Relaxed structures: Pm-3n Mo3Ge(100) on P63/mmc Mg(0001)

5 cells of Mo3Ge(100) on 15 of Mg(0001), with [02-1] along [7-5-20]; the film is strained by +4.7% and +0.7% in the plane and −1.1% along its normal. The learned potential PET-MAD placed the film on the substrate, for up to three pairs of terminations. DFT then relaxed up to 6 Å on each side of the interface, with the rest of the substrate held and the rest of the film rigid, and the same atoms of each slab alone.

The interface (25 Ge, 75 Mg and 75 Mo atoms), relaxed in r2SCAN+rVV10:
175
Lattice="-3.1418 10.8834 0 -10.9962 -2.7208 0 0 0 36" pbc="T T F"
Mg -9.425 -1.814 6.555
Mg -10.996 0.907 6.555
Mg -7.854 0.907 6.555
Mg -4.712 0.907 6.555
Mg -1.571 0.907 6.555
Mg -12.567 3.628 6.555
Mg -9.425 3.628 6.555
Mg -6.283 3.628 6.555
Mg -3.142 3.628 6.555
Mg -10.996 6.349 6.555
Mg -7.854 6.349 6.555
Mg -4.713 6.349 6.555
Mg -9.425 9.07 6.555
Mg -6.283 9.07 6.555
Mg -3.142 9.07 6.555
Mg -10.995 -0.908 9.172
Mg -7.853 -0.908 9.172
Mg -4.711 -0.908 9.172
Mg -9.424 1.813 9.172
Mg -6.282 1.813 9.172
Mg -3.14 1.813 9.172
Mg -10.995 4.534 9.172
Mg -7.853 4.534 9.172
Mg -4.711 4.534 9.172
Mg -1.57 4.534 9.172
Mg -12.566 7.255 9.172
Mg -9.424 7.255 9.172
Mg -6.282 7.255 9.172
Mg -3.14 7.255 9.172
Mg -4.711 9.975 9.172
Mg -9.425 -1.814 11.769
Mg -10.996 0.907 11.769
Mg -7.854 0.907 11.769
Mg -4.713 0.907 11.769
Mg -1.571 0.907 11.769
Mg -12.567 3.628 11.769
Mg -9.425 3.628 11.769
Mg -6.283 3.628 11.769
Mg -3.142 3.628 11.769
Mg -10.996 6.349 11.769
Mg -7.854 6.349 11.769
Mg -4.713 6.349 11.769
Mg -9.425 9.07 11.769
Mg -6.283 9.069 11.769
Mg -3.142 9.069 11.769
Mg -1.381 4.706 14.044
Mg -8.037 -0.966 14.091
Mg -4.639 -1.133 14.207
Mg -6.277 1.963 14.244
Mg -3.243 1.575 14.262
Mg -7.771 4.57 14.327
Mg -4.685 4.597 14.308
Mg -4.765 9.899 14.356
Mg -11.121 -0.867 14.497
Mg -10.886 4.6 14.48
Mg -3.091 7.248 14.459
Mg -9.488 7.276 14.521
Mg -9.395 1.798 14.57
Mg -12.699 7.282 14.674
Mg -6.206 7.19 15.665
Mg -6.421 -0.099 16.13
Mg -2.622 3.556 16.14
Mg -11.659 2.874 16.977
Mg -8.559 -1.68 17.107
Mg -8.331 5.46 17.141
Mg -4.007 8.919 17.137
Mg -1.655 0.915 17.285
Mg -4.622 1.782 17.267
Mg -7.821 2.385 17.264
Mg -11.481 6.051 17.262
Mg -10.624 0.259 17.427
Mg -5.605 4.475 17.398
Mg -6.849 9.847 17.374
Mg -3.425 6.208 17.466
Mg -9.021 8.157 17.493
Mo -6.187 7.192 18.646
Mo -6.488 0.039 18.771
Mo -2.678 3.509 18.76
Mo -9.946 3.898 18.839
Mo -13.431 7.865 18.792
Ge -0.994 1.587 19.825
Ge -4.5 5.314 19.829
Ge -7.886 9.084 19.83
Mo -5.135 9.841 19.835
Mo -9.263 -0.543 19.919
Mo -3.735 0.816 19.89
Ge -8.227 1.978 19.857
Mo -5.494 2.723 19.9
Mo -12.721 3.299 19.912
Mo -7.248 4.585 19.859
Ge -11.724 5.856 19.877
Mo -8.978 6.492 19.885
Mo -3.436 7.914 19.888
Mo -10.68 8.425 19.906
Mo -10.966 1.426 19.953
Mo -6.191 7.213 21.04
Mo -6.494 0.127 21.119
Mo -2.743 3.421 21.114
Mo -9.956 3.966 21.141
Mo -13.433 7.763 21.109
Ge -8.393 -1.494 22.307
Mo -3.828 -0.948 22.28
Mo -11.056 -0.404 22.311
Mo -1.953 0.693 22.285
Mo -9.177 1.237 22.322
Ge -4.619 1.776 22.302
Ge -11.859 2.328 22.32
Mo -7.285 2.86 22.298
Mo -5.411 4.5 22.288
Mo -12.647 5.05 22.315
Ge -8.055 5.596 22.292
Mo -3.526 6.132 22.291
Mo -10.743 6.67 22.31
Mo -8.865 8.307 22.291
Ge -4.329 8.849 22.287
Mo -6.5 0.135 23.538
Mo -2.738 3.412 23.538
Mo -6.192 7.221 23.513
Mo -13.423 7.761 23.546
Mo -9.963 3.961 23.557
Mo -9.254 -0.537 24.722
Mo -3.76 0.826 24.723
Mo -10.986 1.37 24.723
Ge -1.008 1.504 24.723
Ge -8.234 2.048 24.723
Mo -5.484 2.728 24.722
Mo -12.71 3.273 24.722
Mo -7.216 4.635 24.723
Ge -4.463 5.313 24.723
Ge -11.69 5.857 24.723
Mo -8.94 6.538 24.722
Mo -3.446 7.9 24.723
Mo -10.672 8.444 24.723
Ge -7.919 9.122 24.723
Mo -5.17 9.803 24.722
Mo -6.505 0.144 25.998
Mo -2.735 3.409 25.998
Mo -9.961 3.953 25.998
Mo -6.191 7.218 25.998
Mo -13.417 7.762 25.998
Ge -8.392 -1.487 27.051
Mo -3.843 -0.94 27.097
Mo -11.069 -0.396 27.097
Mo -1.945 0.684 27.1
Mo -9.171 1.229 27.1
Ge -4.622 1.778 27.051
Ge -11.848 2.322 27.051
Mo -7.299 2.869 27.097
Mo -5.401 4.494 27.1
Mo -12.627 5.038 27.1
Ge -8.078 5.587 27.051
Mo -3.528 6.134 27.097
Mo -10.754 6.678 27.097
Mo -8.857 8.303 27.1
Ge -4.308 8.853 27.051
Mo -6.503 0.146 28.528
Mo -2.733 3.411 28.528
Mo -9.959 3.955 28.528
Mo -6.189 7.22 28.528
Mo -13.415 7.764 28.528
Mo -9.278 -0.501 29.276
Mo -3.726 0.789 29.272
Mo -10.952 1.333 29.272
Mo -5.508 2.764 29.276
Mo -12.734 3.308 29.276
Mo -7.182 4.598 29.272
Mo -8.964 6.573 29.276
Mo -3.412 7.863 29.272
Mo -10.638 8.407 29.272
Mo -5.194 9.838 29.276
Ge -1.004 1.507 29.482
Ge -8.23 2.052 29.482
Ge -4.46 5.317 29.482
Ge -11.686 5.861 29.482
Ge -7.916 9.126 29.482

The strained slab of Pm-3n Mo3Ge(100) alone (25 Ge and 75 Mo atoms), relaxed in r2SCAN+rVV10:
100
Lattice="-3.1418 10.8834 0 -10.9962 -2.7208 0 0 0 24" pbc="T T F"
Mo -6.43 0.256 6.747
Mo -10.364 3.647 6.678
Mo -6.081 7.347 6.742
Mo -13.744 7.456 6.691
Mo -2.728 3.408 6.761
Ge -4.463 5.322 7.546
Ge -7.927 9.155 7.53
Ge -0.988 1.487 7.56
Ge -8.225 2.091 7.564
Ge -11.642 5.886 7.57
Mo -11.021 1.34 7.843
Mo -5.473 2.732 7.847
Mo -1.732 5.963 7.838
Mo -3.462 7.9 7.84
Mo -5.189 9.778 7.83
Mo -9.232 -0.505 7.882
Mo -3.748 0.846 7.859
Mo -7.173 4.67 7.891
Mo -8.905 6.579 7.889
Mo -10.632 8.477 7.878
Mo -9.948 3.93 8.936
Mo -6.507 0.152 9
Mo -2.745 3.393 9.026
Mo -6.207 7.215 9.007
Mo -13.409 7.754 8.955
Mo -10.754 6.651 10.141
Ge -8.385 -1.505 10.214
Mo -11.062 -0.432 10.158
Mo -1.95 0.697 10.164
Mo -9.166 1.228 10.154
Ge -4.638 1.78 10.217
Ge -11.829 2.312 10.208
Mo -7.302 2.853 10.16
Mo -5.408 4.512 10.157
Mo -12.632 5.038 10.164
Ge -8.092 5.58 10.218
Mo -3.528 6.107 10.175
Mo -8.852 8.319 10.152
Ge -4.305 8.854 10.207
Mo -6.987 9.93 10.168
Mo -9.961 3.954 11.428
Mo -13.411 7.758 11.434
Mo -6.514 0.141 11.459
Mo -2.734 3.403 11.465
Mo -6.199 7.215 11.458
Mo -9.255 -0.543 12.61
Mo -3.761 0.82 12.61
Mo -10.987 1.364 12.61
Ge -1.008 1.498 12.61
Ge -8.235 2.042 12.61
Mo -5.485 2.722 12.61
Mo -12.711 3.267 12.61
Mo -7.217 4.629 12.61
Ge -4.464 5.307 12.61
Ge -11.69 5.851 12.61
Mo -8.941 6.532 12.61
Mo -3.447 7.894 12.61
Mo -10.673 8.438 12.61
Ge -7.92 9.116 12.61
Mo -5.171 9.796 12.61
Mo -6.506 0.138 13.886
Mo -2.736 3.403 13.886
Mo -9.962 3.947 13.886
Mo -6.192 7.212 13.886
Mo -13.418 7.756 13.886
Ge -8.393 -1.493 14.939
Ge -4.623 1.772 14.939
Ge -11.849 2.316 14.939
Ge -8.079 5.581 14.939
Ge -4.308 8.847 14.939
Mo -3.843 -0.946 14.985
Mo -11.07 -0.402 14.985
Mo -1.946 0.678 14.988
Mo -9.172 1.223 14.988
Mo -7.3 2.863 14.985
Mo -5.402 4.488 14.988
Mo -12.628 5.032 14.988
Mo -3.529 6.128 14.985
Mo -10.755 6.672 14.985
Mo -8.857 8.297 14.988
Mo -6.504 0.14 16.416
Mo -2.734 3.405 16.416
Mo -9.96 3.949 16.416
Mo -6.19 7.214 16.416
Mo -13.416 7.758 16.416
Mo -9.279 -0.507 17.164
Mo -3.727 0.783 17.16
Mo -10.953 1.327 17.16
Mo -5.509 2.758 17.164
Mo -7.183 4.592 17.16
Mo -1.739 6.023 17.164
Mo -8.965 6.567 17.164
Mo -3.413 7.857 17.16
Mo -10.639 8.401 17.16
Mo -5.195 9.832 17.164
Ge -1.005 1.501 17.369
Ge -8.231 2.046 17.369
Ge -4.461 5.311 17.369
Ge -11.687 5.855 17.369
Ge -7.917 9.12 17.369

The interface (25 Ge, 75 Mg and 75 Mo atoms), relaxed in r2SCAN+rVV10:
175
Lattice="-3.1418 10.8834 0 -10.9962 -2.7208 0 0 0 38.4" pbc="T T F"
Mg -9.425 -1.814 7.478
Mg -10.996 0.907 7.478
Mg -7.854 0.907 7.478
Mg -4.712 0.907 7.478
Mg -1.571 0.907 7.478
Mg -12.567 3.628 7.478
Mg -9.425 3.628 7.478
Mg -6.283 3.628 7.478
Mg -3.142 3.628 7.478
Mg -10.996 6.349 7.478
Mg -7.854 6.349 7.478
Mg -4.713 6.349 7.478
Mg -9.425 9.07 7.478
Mg -6.283 9.07 7.478
Mg -3.142 9.07 7.478
Mg -10.995 -0.908 10.094
Mg -7.853 -0.908 10.094
Mg -4.711 -0.908 10.094
Mg -9.424 1.813 10.094
Mg -6.282 1.813 10.094
Mg -3.14 1.813 10.094
Mg -10.995 4.534 10.094
Mg -7.853 4.534 10.094
Mg -4.711 4.534 10.094
Mg -1.57 4.534 10.094
Mg -12.566 7.255 10.094
Mg -9.424 7.255 10.094
Mg -6.282 7.255 10.094
Mg -3.14 7.255 10.094
Mg -4.711 9.975 10.094
Mg -9.425 -1.814 12.691
Mg -10.996 0.907 12.691
Mg -7.854 0.907 12.691
Mg -4.713 0.907 12.691
Mg -1.571 0.907 12.691
Mg -12.567 3.628 12.691
Mg -9.425 3.628 12.691
Mg -6.283 3.628 12.691
Mg -3.142 3.628 12.691
Mg -10.996 6.349 12.691
Mg -7.854 6.349 12.691
Mg -4.713 6.349 12.691
Mg -9.425 9.07 12.691
Mg -6.283 9.069 12.691
Mg -3.142 9.069 12.691
Mg -3.136 7.287 15.136
Mg -4.726 -0.923 15.249
Mg -9.388 1.841 15.194
Mg -7.814 4.494 15.194
Mg -4.689 4.533 15.197
Mg -9.423 7.203 15.229
Mg -11.011 -0.943 15.266
Mg -7.938 -0.876 15.342
Mg -6.29 1.768 15.305
Mg -3.159 1.847 15.291
Mg -10.973 4.517 15.272
Mg -1.605 4.545 15.313
Mg -12.554 7.255 15.287
Mg -6.303 7.286 15.26
Mg -4.781 9.971 15.303
Mg -10.819 0.981 17.628
Mg -4.641 6.337 17.602
Mg -6.07 3.639 17.721
Mg -12.629 3.811 17.729
Mg -7.683 6.138 17.733
Mg -9.54 8.946 17.651
Mg -3.244 9.001 17.72
Mg -4.714 0.855 17.837
Mg -1.576 0.87 17.806
Mg -9.362 3.669 17.841
Mg -10.944 6.273 17.87
Mg -7.724 1.1 18.114
Mg -9.521 -2.026 18.2
Mg -2.91 3.786 18.289
Mg -6.39 8.891 18.281
Ge -4.827 2.813 20.199
Mo -7.477 3.931 20.24
Mo -5.649 5.51 20.216
Mo -12.761 6.063 20.247
Mo -3.566 7.17 20.212
Ge -4.407 9.876 20.187
Ge -8.535 -0.461 20.263
Mo -11.221 0.562 20.345
Mo -9.436 2.175 20.292
Ge -11.974 3.301 20.269
Ge -8.246 6.675 20.277
Mo -10.777 7.801 20.302
Mo -8.974 9.409 20.338
Mo -3.849 0.069 20.377
Mo -2.208 1.749 20.383
Mo -10.117 4.987 21.135
Mo -10.423 -2.089 21.172
Mo -6.664 1.176 21.159
Mo -2.933 4.445 21.207
Mo -6.301 8.251 21.208
Mo -7.672 -1.406 22.61
Ge -4.918 -0.721 22.641
Mo -2.156 -0.055 22.609
Mo -9.402 0.494 22.611
Mo -3.919 1.864 22.605
Mo -11.137 2.389 22.608
Ge -1.146 2.522 22.647
Ge -8.386 3.073 22.576
Mo -5.654 3.766 22.574
Mo -12.858 4.314 22.584
Mo -7.366 5.658 22.587
Ge -4.609 6.344 22.552
Ge -11.82 6.882 22.579
Mo -9.081 7.588 22.612
Mo -3.574 8.929 22.573
Mo -10.103 4.978 23.643
Mo -10.4 -2.111 23.667
Mo -6.657 1.179 23.66
Mo -2.891 4.447 23.67
Mo -6.319 8.228 23.674
Ge -8.54 -0.453 24.967
Mo -3.988 0.089 24.967
Mo -11.214 0.633 24.967
Mo -2.096 1.724 24.967
Mo -9.322 2.268 24.967
Ge -4.77 2.812 24.967
Ge -11.996 3.356 24.967
Mo -7.444 3.898 24.967
Mo -5.552 5.533 24.967
Mo -12.778 6.077 24.967
Ge -8.226 6.621 24.967
Mo -3.674 7.163 24.967
Mo -10.9 7.707 24.967
Mo -9.008 9.342 24.967
Ge -4.456 9.886 24.967
Mo -10.432 -2.08 26.213
Mo -6.662 1.185 26.213
Mo -2.891 4.45 26.213
Mo -10.117 4.994 26.213
Mo -6.347 8.259 26.213
Ge -4.922 -0.726 27.337
Ge -1.152 2.539 27.337
Ge -8.378 3.083 27.337
Ge -4.608 6.348 27.337
Ge -11.834 6.893 27.337
Mo -7.673 -1.408 27.385
Mo -2.157 -0.07 27.359
Mo -9.383 0.474 27.359
Mo -3.903 1.857 27.385
Mo -11.129 2.402 27.385
Mo -5.613 3.739 27.359
Mo -12.839 4.283 27.359
Mo -7.359 5.667 27.385
Mo -9.068 7.548 27.359
Mo -3.589 8.932 27.385
Mo -10.445 -2.077 28.736
Mo -6.675 1.188 28.736
Mo -2.905 4.453 28.736
Mo -10.131 4.998 28.736
Mo -6.361 8.263 28.736
Mo -3.975 0.119 29.66
Mo -11.201 0.663 29.66
Mo -2.108 1.723 29.659
Mo -9.334 2.267 29.659
Mo -7.431 3.928 29.66
Mo -5.564 5.532 29.659
Mo -12.79 6.076 29.659
Mo -3.661 7.193 29.66
Mo -10.887 7.737 29.66
Mo -9.02 9.341 29.659
Ge -8.545 -0.445 29.919
Ge -4.774 2.82 29.919
Ge -12.001 3.364 29.919
Ge -8.23 6.629 29.919
Ge -4.46 9.894 29.919
Mo -6.091 0.551 30.948
Mo -2.321 3.816 30.948
Mo -9.547 4.36 30.948
Mo -5.777 7.625 30.948
Mo -13.003 8.17 30.948

The strained slab of Pm-3n Mo3Ge(100) alone (25 Ge and 75 Mo atoms), relaxed in r2SCAN+rVV10:
100
Lattice="-3.1418 10.8834 0 -10.9962 -2.7208 0 0 0 24" pbc="T T F"
Ge -8.546 -0.463 6.579
Ge -4.776 2.8 6.582
Ge -11.999 3.345 6.581
Ge -8.227 6.609 6.583
Ge -4.457 9.873 6.579
Mo -3.933 0.098 6.823
Mo -11.165 0.643 6.823
Mo -2.138 1.699 6.825
Mo -9.36 2.245 6.825
Mo -7.396 3.905 6.822
Mo -5.591 5.508 6.824
Mo -12.819 6.05 6.825
Mo -3.628 7.169 6.822
Mo -10.85 7.715 6.822
Mo -9.055 9.316 6.825
Mo -10.429 -2.099 7.6
Mo -6.659 1.165 7.599
Mo -2.889 4.431 7.599
Mo -10.114 4.975 7.599
Mo -6.344 8.241 7.599
Mo -7.687 -1.41 9.032
Mo -2.168 -0.058 9.033
Mo -9.393 0.487 9.034
Mo -3.917 1.856 9.033
Mo -11.143 2.4 9.033
Mo -5.624 3.751 9.034
Mo -12.85 4.295 9.034
Mo -7.373 5.665 9.034
Mo -9.08 7.56 9.034
Mo -3.604 8.929 9.033
Ge -4.916 -0.744 9.063
Ge -1.145 2.521 9.064
Ge -8.371 3.066 9.065
Ge -4.602 6.33 9.065
Ge -11.828 6.875 9.064
Mo -10.411 -2.108 10.126
Mo -6.641 1.157 10.126
Mo -2.871 4.421 10.125
Mo -10.098 4.967 10.125
Mo -6.328 8.232 10.125
Ge -8.54 -0.461 11.418
Mo -3.988 0.082 11.418
Mo -11.214 0.626 11.418
Mo -2.095 1.717 11.418
Mo -9.322 2.261 11.418
Ge -4.77 2.804 11.418
Ge -11.996 3.349 11.418
Mo -7.444 3.891 11.418
Mo -5.551 5.526 11.418
Mo -12.777 6.07 11.418
Ge -8.226 6.614 11.418
Mo -3.674 7.156 11.418
Mo -10.9 7.7 11.418
Mo -9.007 9.335 11.418
Ge -4.456 9.879 11.418
Mo -10.431 -2.087 12.665
Mo -6.661 1.178 12.665
Mo -2.891 4.443 12.665
Mo -10.117 4.987 12.665
Mo -6.347 8.252 12.665
Mo -7.673 -1.415 13.836
Ge -4.922 -0.733 13.788
Mo -2.156 -0.078 13.81
Mo -9.382 0.467 13.81
Mo -3.903 1.85 13.836
Mo -11.129 2.394 13.836
Ge -1.152 2.532 13.788
Ge -8.378 3.076 13.788
Mo -5.612 3.732 13.81
Mo -12.838 4.276 13.81
Mo -7.359 5.659 13.836
Ge -4.608 6.341 13.788
Ge -11.834 6.885 13.788
Mo -9.068 7.541 13.81
Mo -3.589 8.924 13.836
Mo -10.445 -2.084 15.188
Mo -6.675 1.181 15.188
Mo -2.905 4.446 15.188
Mo -10.131 4.99 15.188
Mo -6.361 8.255 15.188
Mo -3.975 0.112 16.112
Mo -11.201 0.656 16.112
Mo -2.108 1.715 16.11
Mo -9.334 2.26 16.11
Mo -7.431 3.921 16.112
Mo -5.564 5.524 16.11
Mo -12.79 6.069 16.11
Mo -3.66 7.186 16.112
Mo -10.886 7.73 16.112
Mo -9.02 9.334 16.11
Ge -8.544 -0.453 16.371
Ge -4.774 2.812 16.371
Ge -12 3.357 16.371
Ge -8.23 6.622 16.371
Ge -4.46 9.887 16.371
Mo -6.091 0.544 17.399
Mo -2.321 3.809 17.399
Mo -9.547 4.353 17.399
Mo -5.777 7.618 17.399
Mo -13.003 8.162 17.399
